Relaxed crystal structures

Zn4MnTe4Se (I-4), relaxed in r2SCAN+rVV10:
{"group": "I-4", "cell": {"a": 9.534, "c": 6.04}, "sites": [["Zn", "8g", 0.0953, 0.3108, 0.4849], ["Mn", "2a", 0, 0, 0], ["Te", "8g", 0.1028, 0.7927, 0.7426], ["Se", "2c", 0, 0.5, 0.25]]}

Hg4MnTe4S (I-4), relaxed in r2SCAN+rVV10:
{"group": "I-4", "cell": {"a": 10.024, "c": 6.349}, "sites": [["Hg", "8g", 0.0953, 0.3082, 0.4731], ["Mn", "2a", 0, 0, 0], ["Te", "8g", 0.0946, 0.799, 0.7592], ["S", "2c", 0, 0.5, 0.25]]}

Hg5Te4S (I-4), relaxed in r2SCAN+rVV10:
{"group": "I-4", "cell": {"a": 10.106, "c": 6.4}, "sites": [["Hg", "8g", 0.0941, 0.3099, 0.473], ["Hg", "2a", 0, 0, 0], ["Te", "8g", 0.0994, 0.7933, 0.7505], ["S", "2c", 0, 0.5, 0.25]]}

Hg4MnTe4Se (I-4), relaxed in r2SCAN+rVV10:
{"group": "I-4", "cell": {"a": 10.111, "c": 6.398}, "sites": [["Hg", "8g", 0.0962, 0.3026, 0.4842], ["Mn", "2a", 0, 0, 0], ["Te", "8g", 0.0955, 0.8013, 0.7608], ["Se", "2c", 0, 0.5, 0.25]]}

Cd4MnTe4Se (I-4), relaxed in r2SCAN+rVV10:
{"group": "I-4", "cell": {"a": 10.093, "c": 6.394}, "sites": [["Cd", "8g", 0.096, 0.3057, 0.4856], ["Mn", "2a", 0, 0, 0], ["Te", "8g", 0.0968, 0.8014, 0.758], ["Se", "2c", 0, 0.5, 0.25]]}

Zn4MnTe4S (I-4), relaxed in r2SCAN+rVV10:
{"group": "I-4", "cell": {"a": 9.44, "c": 5.982}, "sites": [["Zn", "8g", 0.0924, 0.3169, 0.4747], ["Mn", "2a", 0, 0, 0], ["Te", "8g", 0.1034, 0.7905, 0.7417], ["S", "2c", 0, 0.5, 0.25]]}

Hg4MnTe4Se (I-4), relaxed in PBEsol:
{"group": "I-4", "cell": {"a": 10.049, "c": 6.36}, "sites": [["Hg", "8g", 0.0964, 0.303, 0.4874], ["Mn", "2a", 0, 0, 0], ["Te", "8g", 0.0946, 0.8051, 0.764], ["Se", "2c", 0, 0.5, 0.25]]}

Hg4CdTe4Se (I-4), relaxed in r2SCAN+rVV10:
{"group": "I-4", "cell": {"a": 10.195, "c": 6.444}, "sites": [["Hg", "8g", 0.0962, 0.3048, 0.4833], ["Cd", "2a", 0, 0, 0], ["Te", "8g", 0.0992, 0.7958, 0.7518], ["Se", "2c", 0, 0.5, 0.25]]}
